Relaxed structures: HfNAt

In HfNAt, every Hf atom was replaced by Ti or Zr. Each began in the structure of HfNAt, and the atoms and the lattice relaxed within its symmetry.

HfNAt (Pmmn), relaxed in r2SCAN+D3(BJ) (VASP):
{"group": "Pmmn", "origin": 2, "cell": {"a": 3.748, "b": 4.09, "c": 9.662}, "sites": [["At", "2b", 0.25, 0.75, 0.3299], ["Hf", "2a", 0.25, 0.25, 0.9159], ["N", "2b", 0.25, 0.75, 0.9753]]}

HfNAt (Pmmn), relaxed in rev-vdW-DF2 (VASP):
{"group": "Pmmn", "origin": 2, "cell": {"a": 3.759, "b": 4.107, "c": 9.648}, "sites": [["At", "2b", 0.25, 0.75, 0.331], ["Hf", "2a", 0.25, 0.25, 0.9159], ["N", "2b", 0.25, 0.75, 0.9747]]}

HfNAt (Pmmn), relaxed in vdW-DF2 (VASP):
{"group": "Pmmn", "origin": 2, "cell": {"a": 3.858, "b": 4.181, "c": 10.127}, "sites": [["At", "2b", 0.25, 0.75, 0.3241], ["Hf", "2a", 0.25, 0.25, 0.918], ["N", "2b", 0.25, 0.75, 0.9767]]}

HfNAt (Pmmn), relaxed in HSE06+D3(BJ) (VASP):
{"group": "Pmmn", "origin": 2, "cell": {"a": 3.71, "b": 4.052, "c": 9.369}, "sites": [["At", "2b", 0.25, 0.75, 0.3382], ["Hf", "2a", 0.25, 0.25, 0.9129], ["N", "2b", 0.25, 0.75, 0.9746]]}

TiNAt (Pmmn), relaxed in rev-vdW-DF2 (VASP):
{"group": "Pmmn", "origin": 2, "cell": {"a": 3.57, "b": 3.988, "c": 9.216}, "sites": [["At", "2b", 0.25, 0.75, 0.3201], ["N", "2b", 0.25, 0.75, 0.9634], ["Ti", "2a", 0.25, 0.25, 0.9311]]}

TiNAt (Pmmn), relaxed in vdW-DF2 (VASP):
{"group": "Pmmn", "origin": 2, "cell": {"a": 3.67, "b": 4.053, "c": 9.775}, "sites": [["At", "2b", 0.25, 0.75, 0.313], ["N", "2b", 0.25, 0.75, 0.9682], ["Ti", "2a", 0.25, 0.25, 0.9318]]}

TiNAt (Pmmn), relaxed in HSE06+D3(BJ) (VASP):
{"group": "Pmmn", "origin": 2, "cell": {"a": 3.528, "b": 3.902, "c": 8.891}, "sites": [["At", "2b", 0.25, 0.75, 0.3281], ["N", "2b", 0.25, 0.75, 0.9647], ["Ti", "2a", 0.25, 0.25, 0.9246]]}

ZrNAt (Pmmn), relaxed in rev-vdW-DF2 (VASP):
{"group": "Pmmn", "origin": 2, "cell": {"a": 3.804, "b": 4.123, "c": 9.705}, "sites": [["At", "2b", 0.25, 0.75, 0.3329], ["N", "2b", 0.25, 0.75, 0.9768], ["Zr", "2a", 0.25, 0.25, 0.9141]]}

ZrNAt (Pmmn), relaxed in vdW-DF2 (VASP):
{"group": "Pmmn", "origin": 2, "cell": {"a": 3.902, "b": 4.203, "c": 10.174}, "sites": [["At", "2b", 0.25, 0.75, 0.3259], ["N", "2b", 0.25, 0.75, 0.9781], ["Zr", "2a", 0.25, 0.25, 0.9165]]}

ZrNAt (Pmmn), relaxed in HSE06+D3(BJ) (VASP):
{"group": "Pmmn", "origin": 2, "cell": {"a": 3.751, "b": 4.062, "c": 9.428}, "sites": [["At", "2b", 0.25, 0.75, 0.3403], ["N", "2b", 0.25, 0.75, 0.9768], ["Zr", "2a", 0.25, 0.25, 0.9108]]}

TiNAt (Pmmn), held on the lattice of HfNAt, relaxed in r2SCAN+D3(BJ) (VASP):
{"group": "Pmmn", "origin": 2, "cell": {"a": 3.749, "b": 4.09, "c": 9.662}, "sites": [["At", "2b", 0.25, 0.75, 0.3001], ["N", "2b", 0.25, 0.75, 0.9697], ["Ti", "2a", 0.25, 0.25, 0.9384]]}

TiNAt (Pmmn), held on the lattice of HfNAt, relaxed in rev-vdW-DF2 (VASP):
{"group": "Pmmn", "origin": 2, "cell": {"a": 3.759, "b": 4.107, "c": 9.646}, "sites": [["At", "2b", 0.25, 0.75, 0.2989], ["N", "2b", 0.25, 0.75, 0.9682], ["Ti", "2a", 0.25, 0.25, 0.9411]]}

TiNAt (Pmmn), held on the lattice of HfNAt, relaxed in vdW-DF2 (VASP):
{"group": "Pmmn", "origin": 2, "cell": {"a": 3.858, "b": 4.181, "c": 10.125}, "sites": [["At", "2b", 0.25, 0.75, 0.2964], ["N", "2b", 0.25, 0.75, 0.9718], ["Ti", "2a", 0.25, 0.25, 0.9406]]}

TiNAt (Pmmn), held on the lattice of HfNAt, relaxed in HSE06+D3(BJ) (VASP):
{"group": "Pmmn", "origin": 2, "cell": {"a": 3.709, "b": 4.053, "c": 9.366}, "sites": [["At", "2b", 0.25, 0.75, 0.3054], ["N", "2b", 0.25, 0.75, 0.9695], ["Ti", "2a", 0.25, 0.25, 0.9344]]}
